Relaxed point defects in ZrGeRu2 (Fm-3m)

Each is one defect in a periodic cell, named by the atoms that it adds and removes. Nearby atoms may have rearranged, and its site needn't be the most stable one. Unless it was free, the lattice is the bulk crystal's, which may come from another functional.

Ru in place of one Ge atom (Ge12Ru27Zr13, charge -4, atomic moments summing to 2.1 μB), relaxed in r2SCAN:
52
Lattice="9.3667 -3.1222 0 0 -9.3667 -3.1222 -3.1222 0 -9.3667" pbc="T T T"
Ru -1.636 -7.925 -10.987
Ru 1.612 -7.869 -10.989
Ru 4.685 -10.921 -10.918
Ru 4.672 -7.807 -10.927
Ge 3.142 -9.365 -9.376
Zr 6.344 -9.36 -9.382
Zr -0.009 -9.295 -9.369
Zr 3.008 -6.254 -9.358
Ru -0.02 -6.244 -9.376
Ge 6.204 -6.246 -9.358
Zr -0.014 -3.195 -9.363
Ge 3.114 -3.113 -9.365
Ru 4.68 -10.916 -7.81
Ru -1.642 -7.869 -7.753
Ru 1.609 -7.908 -7.779
Ru 4.674 -7.805 -7.81
Ru 4.658 -4.694 -7.817
Ru -1.569 -1.573 -7.799
Ru 1.547 -1.556 -7.811
Ru -1.634 -4.624 -7.746
Ru 1.613 -4.581 -7.745
Zr 0.006 -6.25 -6.365
Ge 6.228 -9.353 -6.251
Ge -0.001 -9.363 -6.24
Zr 3.129 -9.375 -6.225
Ge 3.099 -6.248 -6.221
Zr 6.211 -6.237 -6.229
Ge -0.008 -3.105 -6.245
Zr 3.126 -3.104 -6.227
Ge 6.228 -3.136 -6.247
Ru 4.681 -10.923 -4.667
Ru 7.805 -10.926 -4.696
Ru 1.55 -7.793 -4.679
Ru 4.66 -7.794 -4.675
Ru 7.803 -7.817 -4.689
Ru 1.547 -4.696 -4.687
Ru 4.657 -4.688 -4.67
Ru 7.783 -4.688 -4.701
Ru 1.555 -1.57 -4.679
Ge 3.106 -9.389 -3.124
Zr 6.254 -9.377 -3.137
Ge 6.233 -6.257 -3.117
Ge 0.002 -6.243 -3.143
Zr -0.031 -3.11 -3.144
Ge 3.101 -3.124 -3.128
Zr 6.231 -3.122 -3.123
Zr 3.085 -6.242 -2.993
Ru 7.785 -4.696 -1.56
Ru 1.49 -4.566 -1.589
Ru 4.74 -4.622 -1.612
Ru 1.545 -1.55 -1.567
Zr 9.339 -3.144 -0.019

Ru in place of one Ge atom (Ge12Ru27Zr13, charge -3, atomic moments summing to 3.1 μB), relaxed in r2SCAN:
52
Lattice="9.3667 -3.1222 0 0 -9.3667 -3.1222 -3.1222 0 -9.3667" pbc="T T T"
Ru -1.64 -7.868 -10.99
Ru 1.602 -7.857 -10.981
Ru 4.679 -10.923 -10.918
Ru 4.669 -7.81 -10.929
Ge 3.131 -9.363 -9.371
Zr 6.307 -9.363 -9.366
Zr -0.01 -9.292 -9.372
Zr 3.037 -6.25 -9.368
Ru -0.013 -6.245 -9.369
Ge 6.213 -6.249 -9.362
Zr -0.014 -3.198 -9.362
Ge 3.11 -3.12 -9.362
Ru 4.674 -10.921 -7.808
Ru -1.622 -7.853 -7.752
Ru 1.607 -7.872 -7.761
Ru 4.674 -7.804 -7.805
Ru 4.664 -4.689 -7.816
Ru -1.625 -4.634 -7.754
Ru -1.564 -1.56 -7.803
Ru 1.54 -1.565 -7.81
Ru 1.615 -4.623 -7.743
Zr -0.004 -6.243 -6.324
Ge 6.234 -3.125 -6.25
Ge -0.003 -9.366 -6.241
Zr 3.126 -9.377 -6.228
Ge 6.227 -9.357 -6.245
Ge 3.11 -6.248 -6.223
Zr 6.217 -6.232 -6.235
Ge -0.01 -3.103 -6.248
Zr 3.122 -3.106 -6.23
Ru 4.676 -10.93 -4.668
Ru 7.802 -10.929 -4.693
Ru 1.552 -7.8 -4.679
Ru 4.665 -7.801 -4.683
Ru 7.799 -7.811 -4.683
Ru 1.546 -4.689 -4.688
Ru 4.663 -4.683 -4.674
Ru 7.788 -4.682 -4.7
Ru 1.548 -1.558 -4.681
Ge 3.108 -9.388 -3.121
Zr 6.247 -9.381 -3.133
Ge 6.236 -6.255 -3.122
Ge -0.013 -6.243 -3.145
Zr -0.028 -3.111 -3.14
Ge 3.101 -3.124 -3.126
Zr 6.233 -3.123 -3.123
Zr 3.101 -6.247 -3.042
Ru 7.791 -4.691 -1.56
Ru 1.489 -4.617 -1.608
Ru 4.721 -4.637 -1.614
Ru 1.55 -1.566 -1.564
Zr 9.343 -3.14 -0.015

Zr in place of one Ru atom (Ge13Ru25Zr14, charge -2), relaxed in r2SCAN:
52
Lattice="9.3667 -3.1222 0 0 -9.3667 -3.1222 -3.1222 0 -9.3667" pbc="T T T"
Ru 4.671 -10.917 -10.921
Zr -1.562 -7.793 -10.937
Ru 1.583 -7.807 -10.942
Ru 4.698 -7.798 -10.946
Ge 3.123 -9.356 -9.384
Ge -0.011 -6.265 -9.354
Zr 3.134 -6.254 -9.381
Ge 6.266 -6.244 -9.366
Zr -0.008 -3.126 -9.375
Ge 3.12 -3.117 -9.365
Zr 0.022 -9.394 -9.319
Zr 6.22 -9.34 -9.311
Ru 4.664 -10.935 -7.792
Ru 1.586 -7.802 -7.808
Ru 4.699 -7.813 -7.791
Ru -1.557 -4.686 -7.791
Ru 1.561 -4.685 -7.815
Ru 4.674 -4.708 -7.822
Ru -1.561 -1.566 -7.805
Ru 1.549 -1.574 -7.824
Ru -1.563 -7.819 -7.733
Zr 3.125 -9.371 -6.256
Ge 3.117 -6.245 -6.266
Ge -0.005 -3.125 -6.261
Zr 3.123 -3.113 -6.271
Ge 6.26 -9.378 -6.229
Ge 0.005 -9.35 -6.246
Zr 0.008 -6.247 -6.246
Zr 6.253 -6.242 -6.248
Ge 6.243 -3.117 -6.212
Ru 4.684 -10.922 -4.677
Ru 7.778 -10.93 -4.689
Ru 1.579 -7.806 -4.744
Ru 4.705 -7.805 -4.715
Ru 7.822 -7.803 -4.68
Ru 1.569 -4.664 -4.724
Ru 4.684 -4.673 -4.701
Ru 7.795 -4.71 -4.667
Ru 1.579 -1.572 -4.688
Ge 3.127 -9.375 -3.17
Ge 0.008 -6.241 -3.153
Zr 3.156 -6.21 -3.18
Zr 6.251 -9.366 -3.121
Ge 6.254 -6.257 -3.117
Zr 0.011 -3.128 -3.131
Ge 3.127 -3.123 -3.12
Zr 6.241 -3.133 -3.115
Ru 1.575 -4.658 -1.566
Ru 4.705 -4.676 -1.564
Ru 7.814 -4.694 -1.571
Ru 1.556 -1.561 -1.602
Zr 9.346 -3.146 -0.05

Ru in place of one Ge atom (Ge26Ru55Zr27, charge +2), relaxed in r2SCAN:
108
Lattice="-9.3667 0 9.3667 0 9.3667 9.3667 -9.3667 9.3667 0" pbc="T T T"
Zr -3.126 3.122 0.003
Zr -6.244 6.245 0
Ru -1.557 1.562 1.555
Ru -4.686 4.687 1.561
Ru -7.808 7.819 1.558
Zr -3.122 0 3.122
Zr -6.244 3.123 3.122
Ge -3.126 3.122 3.124
Zr -0.008 3.122 3.124
Zr -9.367 6.245 3.122
Ge -6.245 6.242 3.122
Zr -3.123 6.244 3.123
Ge -9.368 9.366 3.123
Ru -4.684 1.565 4.682
Ru -7.805 4.687 4.679
Ru -4.681 4.679 4.685
Ru -1.557 4.691 4.684
Ru -10.929 7.808 4.682
Ru -7.806 7.806 4.687
Ru -4.683 7.819 4.684
Ru -10.921 10.921 4.687
Ru -7.804 10.936 4.682
Zr -6.244 0 6.244
Zr -9.363 3.123 6.241
Ge -6.243 3.122 6.241
Zr -3.122 3.122 6.244
Zr -12.486 6.247 6.247
Ge -9.365 6.242 6.243
Zr -6.244 6.244 6.243
Ge -3.123 6.244 6.242
Zr -0.002 6.249 6.246
Ge -12.489 9.367 6.244
Zr -9.368 9.363 6.245
Ge -6.246 9.365 6.248
Zr -3.119 9.365 6.247
Ge -9.37 12.489 6.249
Zr -6.246 12.49 6.25
Ru -7.81 1.562 7.809
Ru -10.929 4.681 7.804
Ru -7.808 4.684 7.813
Ru -4.683 4.691 7.809
Ru -14.051 7.809 7.804
Ru -10.926 7.8 7.807
Ru -7.805 7.809 7.804
Ru -4.684 7.803 7.806
Ru -1.563 7.812 7.803
Ru -14.047 10.921 7.812
Ru -10.929 10.928 7.804
Ru -7.806 10.921 7.801
Ru -4.681 10.928 7.798
Ru -10.927 14.051 7.806
Ru -7.809 14.057 7.798
Ge -9.37 3.123 9.362
Zr -6.242 3.122 9.361
Ge -12.49 6.242 9.367
Zr -9.37 6.247 9.364
Ge -6.242 6.247 9.363
Zr -3.12 6.249 9.365
Ge -15.609 9.365 9.364
Zr -12.487 9.363 9.365
Ge -9.365 9.367 9.368
Zr -6.245 9.368 9.368
Ge -3.123 9.37 9.367
Zr -0.003 9.365 9.364
Ge -12.485 12.489 9.362
Zr -9.367 12.489 9.366
Ge -6.246 12.49 9.369
Ge -9.366 15.612 9.367
Ru -10.921 4.683 10.925
Ru -7.801 4.67 10.931
Ru -14.047 7.806 10.927
Ru -10.929 7.809 10.928
Ru -7.806 7.793 10.927
Ru -4.683 7.806 10.924
Ru -17.169 10.943 10.931
Ru -14.05 10.936 10.929
Ru -10.932 10.921 10.927
Ru -7.807 10.933 10.925
Ru -4.683 10.925 10.931
Ru -14.051 14.042 10.929
Ru -7.805 14.047 10.928
Ru -10.934 14.058 10.923
Ru -10.926 17.17 10.929
Ge -9.368 6.247 12.49
Zr -15.611 9.37 12.488
Ge -12.487 9.365 12.488
Zr -9.366 9.368 12.488
Ge -6.244 9.37 12.489
Ru -15.611 12.489 12.488
Zr -12.481 12.49 12.486
Ge -9.363 12.489 12.487
Zr -15.611 15.608 12.489
Ge -12.488 15.613 12.487
Ru -10.927 7.803 14.05
Ru -7.809 7.806 14.05
Ru -14.054 10.942 14.046
Ru -7.802 10.924 14.05
Ru -17.172 14.042 14.049
Ru -14.053 14.036 14.046
Ru -10.935 10.928 14.052
Ru -10.932 14.05 14.055
Ru -14.048 17.16 14.052
Ge -9.366 9.37 15.61
Ge -12.485 12.489 15.615
Ge -15.613 15.613 15.613
Ru -10.926 10.931 17.173
Ru -14.045 14.05 17.168
Ru -17.171 17.17 17.173

Ge in place of one Ru atom (Ge28Ru53Zr27, charge +4), relaxed in r2SCAN:
108
Lattice="-9.3667 0 9.3667 0 9.3667 9.3667 -9.3667 9.3667 0" pbc="T T T"
Ru -1.531 1.571 1.544
Ru -4.684 4.687 1.56
Ru -7.806 7.828 1.558
Ge -3.128 3.127 3.122
Ge -6.247 6.228 3.117
Zr -6.223 9.331 3.136
Ge -9.435 9.277 3.185
Ru -7.792 10.936 4.641
Ru -4.675 1.566 4.689
Ru -7.804 4.686 4.679
Ru -4.678 4.676 4.686
Ru -1.55 4.685 4.668
Ru -10.933 7.8 4.685
Ru -7.802 7.794 4.685
Ru -4.688 7.81 4.676
Ru -10.916 10.918 4.67
Zr -6.242 0.003 6.238
Ge -6.241 3.127 6.238
Zr -3.123 3.124 6.243
Zr -12.488 6.247 6.242
Ge -9.364 6.244 6.246
Zr -6.246 6.238 6.246
Ge -3.122 6.242 6.244
Ge -12.488 9.367 6.242
Zr -9.365 9.371 6.242
Ge -6.232 9.358 6.244
Ge -9.369 12.494 6.246
Zr -6.248 12.484 6.249
Ru -7.82 1.57 7.824
Ru -10.938 4.701 7.792
Ru -7.806 4.674 7.812
Ru -4.7 4.681 7.819
Ru -14.045 7.8 7.798
Ru -10.923 7.799 7.805
Ru -7.803 7.816 7.8
Ru -4.681 7.793 7.805
Ru -1.555 7.814 7.809
Ru -14.06 10.917 7.817
Ru -10.937 10.934 7.792
Ru -7.806 10.918 7.799
Ru -4.69 10.931 7.808
Ru -10.93 14.043 7.8
Ru -7.808 14.052 7.801
Ge -9.443 3.216 9.29
Ge -15.545 9.28 9.3
Zr -6.244 3.135 9.365
Ge -12.484 6.244 9.364
Zr -3.124 6.239 9.365
Zr -9.36 6.263 9.369
Ge -6.246 6.254 9.367
Zr -12.483 9.371 9.363
Ge -9.368 9.366 9.361
Zr -6.246 9.368 9.367
Ge -3.122 9.358 9.354
Ge -12.485 12.494 9.362
Zr -9.37 12.477 9.359
Ge -6.245 12.491 9.364
Zr -3.132 12.485 9.368
Ge -9.363 15.598 9.367
Zr -6.248 15.595 9.368
Zr -9.377 18.705 9.35
Ru -10.92 4.677 10.923
Ru -7.805 4.696 10.926
Ru -14.044 7.794 10.925
Ru -10.93 7.816 10.927
Ru -7.803 7.816 10.926
Ru -4.68 7.815 10.921
Ge -17.175 10.94 10.948
Ru -14.077 10.935 10.94
Ru -10.927 10.918 10.922
Ru -7.806 10.931 10.922
Ru -4.679 10.918 10.93
Ru -14.055 14.041 10.927
Ru -7.804 14.019 10.926
Ru -10.927 14.053 10.92
Ru -10.928 17.163 10.925
Zr -9.376 3.149 12.495
Zr -12.485 6.24 12.485
Ge -9.363 6.258 12.485
Zr -6.247 6.264 12.483
Ge -12.484 9.358 12.498
Zr -9.363 9.369 12.483
Ge -6.241 9.366 12.488
Zr -3.125 9.37 12.487
Zr -12.477 12.486 12.482
Ge -9.365 12.491 12.486
Zr -6.24 12.477 12.49
Ge -12.491 15.61 12.485
Zr -9.363 15.595 12.482
Ge -15.53 12.589 12.562
Ru -10.926 7.794 14.049
Ru -7.808 7.816 14.049
Ru -10.922 10.931 14.039
Ru -7.8 10.918 14.05
Ru -17.17 14.044 14.044
Ru -10.924 14.038 14.047
Ru -14.049 17.165 14.047
Ru -14.043 10.926 14.052
Ru -14.039 14.068 14.057
Zr -9.365 6.241 15.607
Zr -12.487 9.371 15.609
Ge -9.377 9.358 15.607
Ge -12.488 12.489 15.609
Zr -9.362 12.485 15.597
Ge -15.611 15.61 15.605
Ru -10.929 10.927 17.167
Ru -14.051 14.037 17.172
Ru -17.171 17.162 17.168

Ru in place of one Zr atom (Ge27Ru55Zr26, charge +1, atomic moments summing to 1 μB), relaxed in r2SCAN:
108
Lattice="-9.3667 0 9.3667 0 9.3667 9.3667 -9.3667 9.3667 0" pbc="T T T"
Ru 0 0 0.001
Zr -6.259 6.255 0.002
Ru -1.517 1.522 1.517
Ru -7.857 7.857 1.514
Ru -4.684 4.687 1.556
Zr -6.244 3.122 3.124
Ge -3.118 3.116 3.119
Zr 0.001 3.113 3.114
Ge -6.247 6.248 3.12
Zr -3.123 6.244 3.123
Zr -9.366 6.253 3.114
Zr -12.474 9.366 3.111
Ge -9.368 9.366 3.124
Zr -6.259 9.366 3.111
Ru -4.685 1.56 4.683
Ru -7.811 4.687 4.684
Ru -4.683 4.678 4.686
Ru -1.558 4.687 4.683
Ru -10.927 7.811 4.68
Ru -7.805 7.801 4.682
Ru -4.685 7.816 4.683
Ru -10.925 10.922 4.683
Ru -7.806 10.932 4.68
Ge -6.249 3.116 6.249
Zr -3.123 3.122 6.245
Ge -9.367 6.24 6.24
Zr -6.244 6.244 6.246
Ge -3.119 6.248 6.248
Ge -12.495 9.366 6.24
Zr -9.368 9.366 6.248
Ge -6.238 9.366 6.239
Ge -9.366 12.493 6.24
Zr -6.244 12.489 6.246
Zr -9.368 3.113 6.255
Zr -0.001 6.253 6.255
Zr -3.108 9.366 6.258
Ru -7.852 1.522 7.849
Ru -10.928 4.685 7.806
Ru -7.806 4.673 7.808
Ru -4.685 4.687 7.811
Ru -14.056 7.811 7.807
Ru -10.93 7.798 7.805
Ru -7.804 7.808 7.803
Ru -4.678 7.802 7.808
Ru -14.054 10.922 7.809
Ru -10.931 10.934 7.803
Ru -7.802 10.924 7.805
Ru -4.68 10.931 7.806
Ru -10.925 14.047 7.808
Ru -7.808 14.059 7.807
Ru -1.514 7.857 7.851
Zr -12.475 3.111 9.367
Ge -9.367 3.118 9.368
Zr -6.259 3.111 9.368
Ge -12.495 6.239 9.368
Zr -9.367 6.244 9.368
Ge -6.239 6.24 9.367
Ge -15.607 9.367 9.367
Zr -12.487 9.367 9.367
Ge -9.367 9.366 9.368
Zr -6.247 9.366 9.369
Ge -3.127 9.366 9.368
Ge -12.495 12.493 9.368
Zr -9.367 12.489 9.368
Ge -6.239 12.493 9.368
Zr -12.475 15.622 9.367
Ge -9.367 15.615 9.368
Ru -10.926 4.673 10.929
Ru -7.808 4.686 10.927
Ru -14.054 7.802 10.929
Ru -10.932 7.808 10.93
Ru -7.802 7.798 10.932
Ru -4.68 7.811 10.926
Ru -17.219 10.876 10.885
Ru -14.056 10.931 10.927
Ru -10.93 10.925 10.932
Ru -7.804 10.934 10.93
Ru -4.678 10.922 10.928
Ru -14.049 14.046 10.924
Ru -7.806 14.047 10.929
Ru -10.927 14.059 10.927
Ru -10.882 17.21 10.887
Ge -9.367 6.24 12.495
Ge -12.496 9.366 12.496
Zr -9.366 9.366 12.488
Ge -6.239 9.366 12.496
Ge -15.615 12.484 12.487
Zr -12.49 12.489 12.49
Ge -9.367 12.493 12.495
Zr -15.61 15.611 12.491
Ge -12.485 15.617 12.486
Ru -10.927 7.801 14.055
Ru -7.809 7.81 14.053
Ru -14.049 10.917 14.052
Ru -10.929 10.932 14.053
Ru -7.807 10.922 14.055
Ru -17.176 14.046 14.053
Ru -10.922 14.046 14.052
Ru -14.051 14.054 14.05
Ru -14.049 17.173 14.052
Ge -9.366 9.366 15.611
Zr -6.26 9.366 15.625
Ge -12.486 12.484 15.615
Ge -15.616 15.617 15.617
Zr -12.49 15.61 15.611
Ru -10.878 10.876 17.221
Ru -14.05 14.046 17.18
Ru -17.217 17.21 17.218

One Ru vacancy (Ge27Ru53Zr27, charge -2), relaxed in r2SCAN:
107
Lattice="-9.3667 0 9.3667 0 9.3667 9.3667 -9.3667 9.3667 0" pbc="T T T"
Ru -1.602 1.568 1.562
Ru -4.681 4.689 1.565
Ru -7.805 7.766 1.562
Zr -6.241 3.123 3.126
Ge -3.103 3.118 3.123
Zr -3.122 6.242 3.13
Ge -6.246 6.26 3.121
Ge -9.36 9.373 3.118
Ru -1.526 4.65 4.65
Ru -4.719 7.844 4.648
Ru -4.68 1.569 4.688
Ru -7.803 4.69 4.687
Ru -4.68 4.677 4.687
Ru -10.924 7.811 4.682
Ru -7.799 7.805 4.682
Ru -10.922 10.925 4.683
Ru -7.806 10.935 4.725
Zr -3.121 3.131 6.247
Zr -12.487 6.239 6.247
Ge -9.358 6.241 6.247
Zr -6.237 6.242 6.246
Ge -3.122 6.244 6.246
Zr -0.005 6.242 6.247
Ge -12.488 9.374 6.247
Ge -6.248 9.369 6.229
Zr -3.121 9.363 6.247
Ge -9.364 12.485 6.229
Ge -6.245 3.118 6.264
Zr -9.37 9.361 6.255
Zr -6.242 12.489 6.253
Ru -7.805 1.568 7.766
Ru -4.717 4.65 7.842
Ru -10.92 4.678 7.814
Ru -7.799 4.673 7.813
Ru -14.053 7.811 7.81
Ru -10.929 7.794 7.806
Ru -7.804 7.804 7.804
Ru -4.678 7.796 7.805
Ru -1.525 7.843 7.843
Ru -14.052 10.925 7.813
Ru -10.931 10.936 7.804
Ru -7.804 10.918 7.828
Ru -4.681 10.93 7.805
Ru -10.925 14.043 7.808
Ru -7.809 14.056 7.804
Ge -9.354 3.107 9.382
Ge -12.487 6.241 9.377
Zr -9.367 6.247 9.368
Ge -6.246 6.223 9.371
Zr -3.12 6.242 9.361
Ge -15.617 9.373 9.373
Zr -12.48 9.361 9.366
Ge -9.359 9.37 9.375
Zr -6.239 9.359 9.366
Ge -3.103 9.368 9.373
Ge -12.505 12.485 9.37
Zr -9.367 12.49 9.367
Ge -6.251 12.48 9.376
Zr -3.128 12.488 9.368
Ge -9.362 15.627 9.372
Zr -6.241 15.603 9.366
Zr -18.631 9.464 9.469
Zr -15.712 12.386 9.468
Ru -10.921 4.673 10.936
Ru -7.806 4.724 10.929
Ru -14.052 7.806 10.936
Ru -10.93 7.805 10.931
Ru -7.803 7.815 10.931
Ru -4.68 7.804 10.927
Ru -14.009 10.935 10.928
Ru -10.907 10.919 10.93
Ru -7.805 10.926 10.93
Ru -4.7 10.918 10.932
Ru -14.052 14.039 10.926
Ru -7.803 14.028 10.931
Ru -10.931 14.057 10.925
Ru -10.921 17.171 10.926
Zr -15.711 9.463 12.39
Zr -18.631 12.386 12.39
Ge -9.363 6.224 12.488
Ge -12.505 9.368 12.486
Zr -9.369 9.36 12.494
Ge -6.249 9.37 12.485
Ge -15.62 12.475 12.479
Zr -12.48 12.489 12.493
Ge -9.358 12.48 12.483
Zr -15.608 15.614 12.493
Ge -12.488 15.608 12.483
Zr -9.369 15.602 12.494
Zr -12.495 18.727 12.495
Ru -14.054 10.915 14.047
Ru -7.802 10.918 14.034
Ru -17.176 14.04 14.049
Ru -14.056 14.046 14.045
Ru -10.929 7.796 14.057
Ru -7.807 7.804 14.053
Ru -10.929 10.93 14.053
Ru -10.928 14.045 14.056
Ru -14.044 17.16 14.057
Ge -9.361 9.368 15.631
Ge -12.487 12.479 15.613
Zr -9.367 12.488 15.606
Ge -15.618 15.608 15.613
Zr -15.607 18.727 15.605
Ru -10.919 10.916 17.181
Ru -14.045 14.045 17.173
Ru -17.174 17.172 17.179

One Zr vacancy (Ge27Ru54Zr26, charge -4), relaxed in r2SCAN:
107
Lattice="-9.3667 0 9.3667 0 9.3667 9.3667 -9.3667 9.3667 0" pbc="T T T"
Zr -6.261 6.261 -0.001
Ru -1.553 1.556 1.549
Ru -4.685 4.69 1.562
Ru -7.814 7.816 1.552
Ge -9.367 9.368 3.007
Zr -3.106 0.001 3.105
Zr -6.24 3.128 3.126
Ge -3.099 3.1 3.098
Zr -0.001 3.107 3.105
Zr -3.128 6.241 3.127
Zr -9.368 6.261 3.105
Ge -6.268 6.268 3.098
Zr -6.263 9.367 3.104
Ru -4.685 1.566 4.681
Ru -7.804 4.69 4.681
Ru -4.682 4.68 4.684
Ru -1.565 4.69 4.681
Ru -10.928 7.814 4.686
Ru -7.807 7.802 4.688
Ru -4.685 7.808 4.681
Ru -10.925 10.922 4.69
Ru -7.81 10.933 4.685
Zr -3.128 3.128 6.239
Ge -9.367 6.242 6.239
Zr -6.239 6.242 6.238
Ge -12.492 9.368 6.241
Zr -9.365 9.367 6.234
Ge -6.241 9.368 6.239
Ge -9.367 12.493 6.24
Zr -6.261 0.001 6.26
Zr -9.366 3.107 6.26
Ge -6.268 3.099 6.268
Ge -3.099 6.268 6.267
Zr 0 6.261 6.26
Ru -7.817 1.556 7.814
Ru -10.928 4.696 7.804
Ru -7.806 4.687 7.807
Ru -4.685 4.69 7.801
Ru -14.046 7.814 7.805
Ru -10.927 7.802 7.806
Ru -7.808 7.813 7.804
Ru -4.687 7.802 7.808
Ru -1.554 7.817 7.812
Ru -14.044 10.921 7.808
Ru -10.929 10.933 7.804
Ru -7.805 10.922 7.807
Ru -4.689 10.933 7.805
Ru -10.926 14.039 7.807
Ru -7.808 14.048 7.804
Ge -9.367 3.01 9.366
Zr -12.472 3.107 9.366
Zr -6.262 3.107 9.365
Ge -12.493 6.242 9.366
Zr -9.367 6.24 9.365
Ge -6.241 6.242 9.366
Zr -3.106 6.262 9.366
Ge -15.727 9.367 9.366
Zr -12.498 9.367 9.367
Ge -9.367 9.368 9.366
Zr -6.236 9.368 9.364
Ge -3.006 9.368 9.366
Ge -12.493 12.493 9.366
Zr -9.367 12.495 9.366
Ge -6.241 12.493 9.366
Ge -9.367 15.726 9.366
Ru -10.925 4.687 10.928
Ru -7.808 4.697 10.925
Ru -14.045 7.802 10.926
Ru -10.929 7.813 10.925
Ru -7.805 7.802 10.928
Ru -4.69 7.814 10.924
Ru -17.179 10.918 10.92
Ru -14.047 10.933 10.923
Ru -10.926 10.922 10.927
Ru -7.807 10.933 10.925
Ru -4.688 10.921 10.927
Ru -14.049 14.045 10.931
Ru -10.928 14.048 10.924
Ru -7.806 14.039 10.927
Ru -10.917 17.18 10.917
Ge -9.367 6.242 12.492
Ge -12.493 9.368 12.492
Zr -9.369 9.368 12.497
Ge -6.242 9.368 12.491
Ge -15.635 12.467 12.464
Zr -12.495 12.494 12.493
Ge -9.367 12.493 12.492
Zr -15.606 15.607 12.493
Ge -12.466 15.636 12.464
Ru -10.924 7.802 14.047
Ru -7.809 7.814 14.042
Ru -10.927 10.933 14.044
Ru -7.806 10.922 14.045
Ru -14.051 14.055 14.048
Ru -14.049 10.927 14.051
Ru -17.169 14.046 14.051
Ru -10.931 14.045 14.051
Ru -14.049 17.17 14.051
Zr -12.471 9.368 15.628
Zr -15.606 12.494 15.604
Ge -12.466 12.467 15.634
Ge -15.635 15.636 15.634
Zr -12.494 15.607 15.605
Ge -9.367 9.368 15.725
Ru -10.92 10.919 17.179
Ru -14.049 14.045 17.17
Ru -17.181 17.179 17.183
